Relaxed structures: I4/mcm TlSe(110) on Cm InGa3N4(010) [wurtzite (11-20)]

3 cells of TlSe(110) on 2 of InGa3N4(010), with [1-10] along [001]; the film is strained by +1.1% and −0.2% in the plane and −0.2% along its normal. The learned potential PET-MAD placed the film on the substrate, for up to three pairs of terminations. DFT then relaxed up to 6 Å on each side of the interface, with the rest of the substrate held and the rest of the film rigid, and the same atoms of each slab alone.

The interface (84 Ga, 28 In, 112 N, 48 Se and 48 Tl atoms), relaxed in r2SCAN+rVV10:
320
Lattice="-11.3533 0 0 5.6253 -10.6655 0 0 0 60.48" pbc="T T F"
N -4.735 -9.892 7.584
N 0.942 -9.892 7.584
In -2.963 -5.405 7.736
In 2.713 -5.405 7.736
N -4.858 -4.575 7.742
N 0.819 -4.575 7.742
N -2.833 -7.438 7.796
N 2.844 -7.438 7.796
N -8.608 -1.92 7.925
N -2.931 -1.92 7.925
Ga -4.546 -8.114 8.038
Ga 1.131 -8.114 8.038
Ga -8.768 -0.079 8.007
Ga -3.091 -0.079 8.007
Ga -4.57 -2.791 8.089
Ga 1.107 -2.791 8.089
In -0.098 -10.646 9.259
In 5.579 -10.646 9.259
Ga -5.705 -5.303 9.325
Ga -0.029 -5.303 9.325
N -7.481 -4.561 9.287
N -1.804 -4.561 9.287
N -2.078 -9.963 9.401
N 3.598 -9.963 9.401
Ga -1.911 -8.008 9.375
Ga 3.765 -8.008 9.375
N -5.712 -7.318 9.387
N -0.035 -7.318 9.387
Ga -7.577 -2.627 9.396
Ga -1.9 -2.627 9.396
N -5.715 -2.096 9.454
N -0.038 -2.096 9.454
Ga -2.936 -10.652 11.041
Ga 2.741 -10.652 11.041
N -4.71 -9.899 10.968
N 0.966 -9.899 10.968
N -2.857 -7.449 11.031
N 2.82 -7.449 11.031
In -8.523 -5.32 10.985
In -2.846 -5.32 10.985
N -4.871 -4.668 11.008
N 0.806 -4.668 11.008
N -8.554 -1.997 11.048
N -2.877 -1.997 11.048
Ga -4.758 -7.963 11.054
Ga 0.919 -7.963 11.054
Ga -4.751 -2.708 11.064
Ga 0.926 -2.708 11.064
N -2.056 -9.996 12.647
N 3.62 -9.996 12.647
Ga -1.948 -8.041 12.647
Ga 3.729 -8.041 12.647
N -5.742 -7.319 12.647
N -0.066 -7.319 12.647
Ga -5.731 -5.312 12.647
Ga -0.054 -5.312 12.647
N -7.491 -4.549 12.647
N -1.814 -4.549 12.647
Ga -7.589 -2.622 12.647
Ga -1.912 -2.622 12.647
N -5.685 -2.125 12.647
N -0.008 -2.125 12.647
In -11.351 0 12.647
In -5.675 0 12.647
Ga -2.918 -10.644 14.279
Ga 2.758 -10.644 14.279
N -4.678 -9.882 14.279
N 0.999 -9.882 14.279
Ga -4.776 -7.955 14.279
Ga 0.9 -7.955 14.279
N -2.872 -7.458 14.279
N 2.804 -7.458 14.279
In -8.539 -5.332 14.279
In -2.862 -5.332 14.279
N -4.869 -4.663 14.279
N 0.808 -4.663 14.279
Ga -4.761 -2.708 14.279
Ga 0.916 -2.708 14.279
N -8.555 -1.987 14.279
N -2.878 -1.987 14.279
N -2.056 -9.996 15.91
N 3.62 -9.996 15.91
Ga -1.948 -8.041 15.91
Ga 3.729 -8.041 15.91
N -5.742 -7.319 15.91
N -0.066 -7.319 15.91
Ga -5.731 -5.312 15.91
Ga -0.054 -5.312 15.91
N -7.491 -4.549 15.91
N -1.814 -4.549 15.91
Ga -7.589 -2.622 15.91
Ga -1.912 -2.622 15.91
N -5.685 -2.125 15.91
N -0.008 -2.125 15.91
In -11.351 0 15.91
In -5.675 0 15.91
Ga -2.918 -10.644 17.542
Ga 2.758 -10.644 17.542
N -4.678 -9.882 17.542
N 0.999 -9.882 17.542
Ga -4.776 -7.955 17.542
Ga 0.9 -7.955 17.542
N -2.872 -7.458 17.542
N 2.804 -7.458 17.542
In -8.539 -5.332 17.542
In -2.862 -5.332 17.542
N -4.869 -4.663 17.542
N 0.808 -4.663 17.542
Ga -4.761 -2.708 17.542
Ga 0.916 -2.708 17.542
N -8.555 -1.987 17.542
N -2.878 -1.987 17.542
N -2.056 -9.996 19.174
N 3.62 -9.996 19.174
Ga -1.948 -8.041 19.174
Ga 3.729 -8.041 19.174
N -5.742 -7.319 19.174
N -0.066 -7.319 19.174
Ga -5.731 -5.312 19.174
Ga -0.054 -5.312 19.174
N -7.491 -4.549 19.174
N -1.814 -4.549 19.174
Ga -7.589 -2.622 19.174
Ga -1.912 -2.622 19.174
N -5.685 -2.125 19.174
N -0.008 -2.125 19.174
In -11.351 0 19.174
In -5.675 0 19.174
Ga -2.918 -10.644 20.806
Ga 2.758 -10.644 20.806
N -4.678 -9.882 20.806
N 0.999 -9.882 20.806
Ga -4.776 -7.955 20.806
Ga 0.9 -7.955 20.806
N -2.872 -7.458 20.806
N 2.804 -7.458 20.806
In -8.539 -5.332 20.806
In -2.862 -5.332 20.806
N -4.869 -4.663 20.806
N 0.808 -4.663 20.806
Ga -4.761 -2.708 20.806
Ga 0.916 -2.708 20.806
N -8.555 -1.987 20.806
N -2.878 -1.987 20.806
N -2.056 -9.996 22.437
N 3.62 -9.996 22.437
Ga -1.948 -8.041 22.437
Ga 3.729 -8.041 22.437
N -5.742 -7.319 22.437
N -0.066 -7.319 22.437
Ga -5.731 -5.312 22.437
Ga -0.054 -5.312 22.437
N -7.491 -4.549 22.437
N -1.814 -4.549 22.437
Ga -7.589 -2.622 22.437
Ga -1.912 -2.622 22.437
N -5.685 -2.125 22.437
N -0.008 -2.125 22.437
In -11.351 0 22.437
In -5.675 0 22.437
Ga -2.918 -10.644 24.069
Ga 2.758 -10.644 24.069
N -4.678 -9.882 24.069
N 0.999 -9.882 24.069
Ga -4.776 -7.955 24.069
Ga 0.9 -7.955 24.069
N -2.872 -7.458 24.069
N 2.804 -7.458 24.069
In -8.539 -5.332 24.069
In -2.862 -5.332 24.069
N -4.869 -4.663 24.069
N 0.808 -4.663 24.069
Ga -4.761 -2.708 24.069
Ga 0.916 -2.708 24.069
N -8.555 -1.987 24.069
N -2.878 -1.987 24.069
Ga -1.932 -8.046 25.625
Ga -7.559 -2.634 25.646
N -2.03 -9.995 25.659
N 3.628 -9.996 25.704
Ga 3.742 -8.041 25.68
N -5.74 -7.329 25.66
N -0.054 -7.333 25.677
Ga -5.751 -5.319 25.681
Ga -0.073 -5.315 25.664
N -7.52 -4.564 25.745
N -1.838 -4.552 25.733
Ga -1.887 -2.618 25.676
N -5.665 -2.102 25.689
N 0.006 -2.097 25.678
In -5.701 -10.629 25.778
In -0.001 -10.636 25.777
N -2.918 -7.397 27.203
Ga -2.882 -10.63 27.313
Ga -4.776 -7.973 27.319
Ga 0.964 -7.991 27.293
N 2.81 -7.441 27.319
N -4.916 -4.599 27.31
N 0.806 -4.617 27.268
Ga 0.946 -2.654 27.311
Ga -4.707 -2.649 27.326
N -8.525 -1.965 27.286
N -2.83 -1.976 27.35
Ga 2.873 -10.622 27.435
In -2.938 -5.29 27.413
N -4.651 -9.906 27.476
N 1.074 -9.915 27.463
In 2.781 -5.327 27.451
Ga -1.759 -8.102 28.504
Ga -7.366 -2.719 28.629
N -1.873 -9.896 28.741
Ga -0.245 -5.391 28.666
Ga 3.925 -8.107 28.801
N -5.767 -7.241 28.771
N -0.104 -7.247 28.769
Ga -5.927 -5.405 28.774
Ga -1.709 -2.722 28.777
N 0.069 -2.091 28.926
N 3.78 -9.948 28.999
N -5.629 -2.086 28.951
N -1.861 -4.576 29.058
N -7.568 -4.492 29.108
In -5.606 -0.02 29.165
In -11.226 -0.006 29.268
Tl -4.859 -3.85 30.728
Tl 0.836 -3.848 30.684
Tl 0.68 -8.438 30.808
Se -3.195 -10.541 31.044
Se 3.032 -6.913 31.196
Se -2.278 -2.783 31.461
Tl -2.945 -8.586 33.016
Se -0.673 -7.021 32.958
Se -4.641 -6.542 33.118
Tl -2.436 -4.977 33.166
Se -6.316 -3.024 33.176
Tl -8.559 -1.378 33.236
Tl 3.199 -8.592 33.306
Tl -8.108 -4.996 33.297
Se 5.2 -10.303 33.383
Se 1.075 -10.313 33.522
Se 1.033 -3.403 33.55
Tl -2.49 -1.317 33.682
Se -2.6 -10.197 35.198
Se 3.161 -6.758 35.289
Se -2.494 -3.384 35.369
Tl 0.225 -8.523 36.032
Tl -5.395 -8.519 36.091
Tl -5.322 -4.995 36.106
Tl -5.46 -1.438 36.147
Tl 0.317 -5.065 36.243
Tl 0.34 -1.389 36.239
Se 3.093 -10.309 36.927
Se -2.567 -6.754 36.927
Se -8.226 -3.199 36.927
Se -4.616 -10.28 38.962
Se -0.551 -10.342 38.961
Tl -2.554 -8.533 38.958
Tl 3.082 -8.533 38.962
Se -6.21 -6.787 38.961
Se 1.077 -6.725 38.962
Tl -8.214 -4.978 38.958
Tl -2.578 -4.978 38.962
Se -4.582 -3.17 38.962
Se -0.516 -3.231 38.961
Tl -8.237 -1.423 38.962
Tl -2.52 -1.423 38.958
Se 3.092 -10.312 40.994
Se -2.568 -6.756 40.994
Se -8.227 -3.201 40.994
Tl -5.411 -8.529 41.791
Tl 0.26 -8.53 41.808
Tl -5.4 -4.975 41.808
Tl 0.283 -4.974 41.791
Tl -5.377 -1.419 41.791
Tl 0.294 -1.42 41.808
Se -2.584 -10.309 42.604
Se 3.11 -6.754 42.604
Se -2.55 -3.199 42.604
Se 1.06 -10.28 44.639
Se 5.126 -10.342 44.638
Tl -2.595 -8.533 44.639
Tl 3.122 -8.533 44.635
Se -0.533 -6.787 44.638
Se -4.599 -6.725 44.639
Tl -8.254 -4.978 44.639
Tl -2.537 -4.978 44.635
Se -6.193 -3.231 44.638
Se 1.094 -3.17 44.639
Tl -8.197 -1.423 44.635
Tl -2.561 -1.423 44.639
Se -2.585 -10.312 46.67
Se 3.109 -6.756 46.67
Se -2.551 -3.201 46.67
Tl -5.417 -8.53 47.485
Tl 0.265 -8.529 47.468
Tl -5.394 -4.974 47.468
Tl 0.277 -4.975 47.485
Tl -5.383 -1.42 47.485
Tl 0.3 -1.419 47.468
Se 3.087 -10.306 48.336
Se -2.572 -6.751 48.336
Se -8.232 -3.196 48.336
Se -0.585 -10.453 50.303
Se -4.587 -10.168 50.347
Se -6.245 -6.898 50.303
Se 1.106 -6.613 50.347
Se -0.551 -3.343 50.303
Se -4.553 -3.058 50.347
Tl 2.917 -8.56 50.395
Tl -2.407 -8.518 50.375
Tl -8.067 -4.963 50.375
Tl -2.743 -5.005 50.395
Tl -8.402 -1.45 50.395
Tl -2.373 -1.407 50.375
Se 3.12 -10.328 52.396
Se -2.54 -6.772 52.396
Se -8.2 -3.217 52.396
Tl -5.41 -8.426 52.863
Tl 0.284 -4.871 52.863
Tl -5.376 -1.316 52.863

The strained slab of I4/mcm TlSe(110) alone (48 Se and 48 Tl atoms), relaxed in r2SCAN+rVV10:
96
Lattice="-11.3533 0 0 5.6253 -10.6655 0 0 0 35.84" pbc="T T F"
Tl 0.312 -8.427 6.896
Tl -5.349 -4.867 6.896
Tl 0.342 -1.31 6.897
Se -2.543 -10.299 7.365
Se 3.151 -6.744 7.365
Se -2.51 -3.186 7.366
Se 5.121 -10.421 9.422
Se 1.107 -10.153 9.381
Tl -2.716 -8.536 9.364
Tl 3.278 -8.487 9.387
Se -0.538 -6.866 9.418
Se -4.552 -6.597 9.38
Tl -8.376 -4.981 9.365
Tl -2.38 -4.932 9.386
Se -6.198 -3.31 9.42
Se 1.14 -3.043 9.379
Tl -8.042 -1.377 9.387
Tl -2.683 -1.426 9.368
Se -2.568 -10.281 11.427
Se 3.126 -6.726 11.427
Se -2.533 -3.172 11.428
Tl 0.286 -8.514 12.217
Tl -5.373 -4.959 12.218
Tl 0.321 -1.404 12.219
Tl -5.391 -8.505 12.293
Tl 0.303 -4.95 12.294
Tl -5.357 -1.395 12.294
Se 3.116 -10.295 13.056
Se -2.544 -6.74 13.056
Se -8.203 -3.185 13.056
Se -4.593 -10.267 15.091
Se -0.528 -10.328 15.09
Tl -2.531 -8.519 15.087
Tl 3.105 -8.52 15.091
Se -6.187 -6.773 15.09
Se 1.1 -6.711 15.091
Tl -8.191 -4.964 15.087
Tl -2.555 -4.964 15.091
Se -4.559 -3.156 15.091
Se -0.493 -3.218 15.09
Tl -8.214 -1.409 15.091
Tl -2.497 -1.409 15.087
Se 3.115 -10.298 17.122
Se -2.545 -6.743 17.122
Se -8.204 -3.188 17.122
Tl -5.388 -8.516 17.92
Tl 0.283 -8.516 17.937
Tl -5.377 -4.961 17.937
Tl 0.306 -4.961 17.92
Tl -5.354 -1.405 17.92
Tl 0.317 -1.406 17.937
Se -2.561 -10.295 18.733
Se 3.133 -6.74 18.733
Se -2.526 -3.185 18.733
Se 1.083 -10.267 20.767
Se 5.149 -10.328 20.766
Tl -2.572 -8.52 20.768
Tl 3.145 -8.519 20.764
Se -0.511 -6.773 20.766
Se -4.576 -6.711 20.767
Tl -8.231 -4.964 20.768
Tl -2.514 -4.964 20.764
Se -6.17 -3.218 20.766
Se 1.117 -3.156 20.767
Tl -8.174 -1.409 20.764
Tl -2.538 -1.409 20.768
Se -2.562 -10.298 22.799
Se 3.132 -6.743 22.799
Se -2.528 -3.188 22.799
Tl -5.394 -8.516 23.613
Tl 0.288 -8.516 23.596
Tl -5.371 -4.961 23.596
Tl 0.3 -4.961 23.613
Tl -5.36 -1.406 23.613
Tl 0.323 -1.405 23.596
Se 3.11 -10.293 24.465
Se -2.549 -6.737 24.465
Se -8.209 -3.182 24.465
Se -0.562 -10.44 26.432
Se -6.222 -6.885 26.432
Se -0.528 -3.329 26.432
Se -4.564 -10.154 26.475
Tl -2.384 -8.504 26.503
Tl 2.94 -8.547 26.523
Se 1.129 -6.599 26.475
Tl -2.72 -4.992 26.523
Tl -8.044 -4.949 26.503
Se -4.53 -3.044 26.475
Tl -8.38 -1.437 26.523
Tl -2.35 -1.394 26.503
Se 3.143 -10.314 28.525
Se -2.517 -6.759 28.525
Se -8.177 -3.204 28.525
Tl -5.387 -8.413 28.991
Tl 0.307 -4.857 28.991
Tl -5.353 -1.302 28.991
